Relaxed structures: Cmcm HfGe2(001) on Pnna BiNbO4(010)

3 cells of HfGe2(001) on 3 of BiNbO4(010), with [1-10] along [101]; the film is strained by +3.0% and −2.7% in the plane and +0.0% along its normal. The learned potential PET-MAD placed the film on the substrate, for up to three pairs of terminations. DFT then relaxed up to 6 Å on each side of the interface, with the rest of the substrate held and the rest of the film rigid, and the same atoms of each slab alone.

The interface (24 Bi, 42 Ge, 21 Hf, 24 Nb and 96 O atoms), relaxed in r2SCAN+rVV10:
207
Lattice="4.9798 5.6805 0 -9.9596 5.6805 0 0 0 50.4" pbc="T T F"
Bi -6.38 4.158 7.121
Bi -1.4 4.158 7.121
Bi 3.579 4.158 7.121
O -0.612 2.336 7.697
O -5.592 8.016 7.697
O -0.612 8.016 7.697
O -4.688 5.044 7.841
O 0.292 5.044 7.841
O -4.688 10.724 7.841
O -2.394 3.715 8.916
O 2.586 3.715 8.916
O -7.495 6.378 8.899
O -2.515 6.378 8.899
O 2.464 6.378 8.899
O -2.394 9.396 8.916
Nb -1.273 1.892 9.465
Nb -6.252 7.573 9.465
Nb -1.273 7.573 9.465
Nb -3.865 4.854 9.58
Nb 1.115 4.854 9.58
Nb -3.865 10.535 9.58
O -0.015 0.695 10.249
O -4.912 3.488 10.22
O 0.068 3.488 10.22
O -4.995 6.376 10.249
O -0.015 6.376 10.249
O -4.912 9.169 10.22
O -2.091 2.359 11.236
O -7.07 8.04 11.236
O -2.09 8.04 11.236
O -7.924 5.189 11.336
O -2.944 5.189 11.336
O 2.036 5.189 11.336
Bi -6.349 4.26 12.43
Bi -1.369 4.26 12.43
Bi 3.611 4.26 12.43
Bi -8.591 7.101 12.43
Bi -3.611 7.101 12.43
Bi 1.369 7.101 12.43
O -2.907 3.309 13.584
O 2.073 3.309 13.584
O -7.052 6.15 13.584
O -2.073 6.15 13.584
O 2.907 6.15 13.584
O -2.907 8.99 13.584
O 0.025 2.041 14.678
O -5.005 4.881 14.678
O -0.025 4.881 14.678
O -4.955 7.722 14.678
O 0.025 7.722 14.678
O -5.005 10.562 14.678
Nb -1.245 0.859 15.348
Nb -3.735 3.699 15.348
Nb 1.245 3.699 15.348
Nb -6.225 6.54 15.348
Nb -1.245 6.54 15.348
Nb -3.735 9.38 15.348
O -2.515 2.041 16.018
O -7.445 4.881 16.018
O -2.465 4.881 16.018
O 2.515 4.881 16.018
O -7.495 7.722 16.018
O -2.515 7.722 16.018
O -0.417 0.469 17.112
O -4.563 3.309 17.112
O 0.417 3.309 17.112
O -5.397 6.15 17.112
O -0.417 6.15 17.112
O -4.563 8.99 17.112
Bi 1.121 1.42 18.266
Bi -6.101 4.26 18.266
Bi -1.121 4.26 18.266
Bi -3.859 7.101 18.266
Bi 1.121 7.101 18.266
Bi -6.101 9.941 18.266
O -0.417 2.371 19.42
O -4.563 5.211 19.42
O 0.417 5.211 19.42
O -5.397 8.052 19.42
O -0.417 8.051 19.42
O -4.563 10.892 19.42
O -2.465 3.639 20.514
O 2.515 3.639 20.514
O -7.495 6.48 20.514
O -2.515 6.48 20.514
O 2.465 6.48 20.514
O -2.465 9.32 20.514
Nb -1.245 1.981 21.184
Nb -3.735 4.821 21.184
Nb 1.245 4.821 21.184
Nb -6.225 7.662 21.184
Nb -1.245 7.662 21.184
Nb -3.735 10.502 21.184
O 0.025 0.799 21.854
O -5.005 3.639 21.854
O -0.025 3.639 21.854
O -4.955 6.48 21.854
O 0.025 6.48 21.854
O -5.005 9.32 21.854
O -2.073 2.371 22.948
O -7.887 5.211 22.948
O -2.907 5.211 22.948
O 2.073 5.211 22.948
O -7.052 8.052 22.948
O -2.073 8.052 22.948
Bi -6.349 4.26 24.102
Bi -1.369 4.26 24.102
Bi 3.611 4.26 24.102
Bi -8.591 7.101 24.102
Bi -3.611 7.101 24.102
Bi 1.369 7.101 24.102
O -2.941 3.36 25.243
O -7.073 6.152 25.221
O -1.999 6.168 25.238
O 2.929 6.172 25.236
O 2.124 3.302 25.338
O -2.902 8.979 25.268
O -5.124 4.835 26.311
O -5.003 7.737 26.296
O -5.066 10.53 26.327
O 0.083 1.996 26.35
O 0.101 7.651 26.401
O -0.113 4.72 26.489
Nb -6.12 6.401 26.942
Nb -1.209 0.853 27.043
Nb -1.07 6.363 26.973
Nb -3.819 9.341 27.007
Nb 1.349 3.574 27.13
Nb -3.743 3.687 27.14
O -2.406 2.178 27.631
O 2.439 4.933 27.625
O -2.44 7.685 27.574
O -7.577 4.976 27.683
O -2.696 5.125 27.762
O -7.566 7.591 27.81
O -0.33 0.553 28.737
O -5.339 6.219 28.682
O -4.5 3.343 28.781
O -4.402 8.848 28.755
O -0.43 6.08 28.88
O 0.534 3.469 29.011
Bi -3.491 6.95 29.243
Bi -8.34 6.216 29.388
Bi -3.113 2.178 30.095
Hf 0.31 4.921 30.181
Ge 2.987 5.643 31.719
Ge -1.94 4.115 31.758
Ge -0.366 7.852 31.782
Ge -3.51 9.579 31.81
Ge -5.474 5.769 31.912
Ge 1.253 2.019 31.962
Hf -6.133 8.704 32.021
Hf -2.853 6.863 32.155
Ge -0.476 2.969 33.592
Ge -3.798 4.775 33.648
Hf -9.789 5.714 33.622
Hf -3.104 1.928 33.696
Hf -6.441 3.848 33.743
Ge 2.181 4.41 33.681
Ge -0.696 6.311 33.692
Ge -7.129 6.685 33.7
Ge -4.228 8.317 33.872
Ge 1.16 1.952 35.62
Ge -2.152 3.851 35.589
Ge -5.453 5.747 35.633
Ge 3.175 6.026 35.563
Hf -2.82 6.713 35.618
Ge -0.123 7.967 35.609
Ge -3.438 9.931 35.625
Hf 0.463 4.831 35.691
Hf -6.204 8.662 35.658
Hf -3.132 1.95 37.499
Ge -0.497 2.909 37.499
Hf -6.452 3.844 37.499
Ge 2.453 4.472 37.5
Ge -3.817 4.803 37.499
Hf -9.772 5.737 37.499
Ge -0.867 6.366 37.5
Ge -7.137 6.696 37.499
Ge -4.187 8.259 37.5
Hf 0.459 4.8 39.339
Hf -2.861 6.694 39.339
Hf -6.181 8.587 39.339
Ge 1.139 1.961 39.388
Ge -2.181 3.855 39.388
Ge -5.5 5.748 39.388
Ge 3.204 6.134 39.361
Ge -0.116 8.027 39.361
Ge -3.436 9.921 39.361
Ge 2.473 4.517 41.163
Ge -0.847 6.41 41.163
Ge -4.167 8.304 41.163
Hf -3.14 1.908 41.32
Hf -6.46 3.802 41.32
Hf -9.78 5.695 41.32
Ge -0.515 2.888 41.373
Ge -3.835 4.781 41.373
Ge -7.155 6.675 41.373
Hf 0.492 4.883 42.949
Hf -2.827 6.776 42.949
Hf -6.147 8.67 42.949
Ge 1.156 2.007 43.158
Ge -2.164 3.9 43.158
Ge -5.484 5.794 43.158
Ge 3.096 5.744 43.286
Ge -0.224 7.638 43.286
Ge -3.544 9.531 43.286

The strained slab of Cmcm HfGe2(001) alone (42 Ge and 21 Hf atoms), relaxed in r2SCAN+rVV10:
63
Lattice="4.9798 5.6805 0 -9.9596 5.6805 0 0 0 25.6" pbc="T T F"
Ge 3.081 5.757 7.074
Ge -0.238 7.651 7.074
Ge -3.558 9.544 7.074
Ge 1.154 2.021 7.151
Ge -2.166 3.915 7.151
Ge -5.486 5.809 7.151
Hf 0.48 4.917 7.333
Hf -2.839 6.811 7.333
Hf -6.159 8.704 7.333
Ge -0.52 2.893 8.927
Ge -3.84 4.786 8.927
Ge -7.159 6.68 8.927
Hf -3.136 1.919 8.954
Hf -6.456 3.812 8.954
Hf -9.776 5.706 8.954
Ge 2.414 4.456 9.125
Ge -0.906 6.35 9.125
Ge -4.226 8.243 9.125
Ge 1.148 1.955 10.898
Ge -2.172 3.848 10.898
Ge -5.492 5.742 10.898
Ge 3.195 6.09 10.902
Ge -0.125 7.983 10.902
Ge -3.445 9.877 10.902
Hf 0.456 4.822 10.96
Hf -2.864 6.715 10.96
Hf -6.184 8.609 10.96
Hf -3.138 1.943 12.802
Ge -0.503 2.903 12.801
Hf -6.458 3.837 12.802
Ge 2.447 4.466 12.803
Ge -3.822 4.796 12.801
Hf -9.778 5.73 12.802
Ge -0.873 6.359 12.803
Ge -7.142 6.69 12.801
Ge -4.193 8.253 12.803
Hf 0.453 4.793 14.642
Hf -2.867 6.687 14.642
Hf -6.187 8.58 14.642
Ge 1.133 1.955 14.691
Ge -2.186 3.848 14.691
Ge -5.506 5.742 14.691
Ge 3.198 6.127 14.663
Ge -0.122 8.021 14.663
Ge -3.441 9.914 14.663
Ge 2.467 4.51 16.466
Ge -0.852 6.404 16.466
Ge -4.172 8.297 16.466
Hf -3.146 1.902 16.623
Hf -6.466 3.795 16.623
Hf -9.786 5.689 16.623
Ge -0.521 2.881 16.676
Ge -3.841 4.774 16.676
Ge -7.16 6.668 16.676
Hf 0.487 4.876 18.252
Hf -2.833 6.769 18.252
Hf -6.153 8.663 18.252
Ge 1.15 2 18.46
Ge -2.17 3.894 18.46
Ge -5.49 5.787 18.46
Ge 3.09 5.738 18.588
Ge -0.23 7.631 18.588
Ge -3.55 9.525 18.588
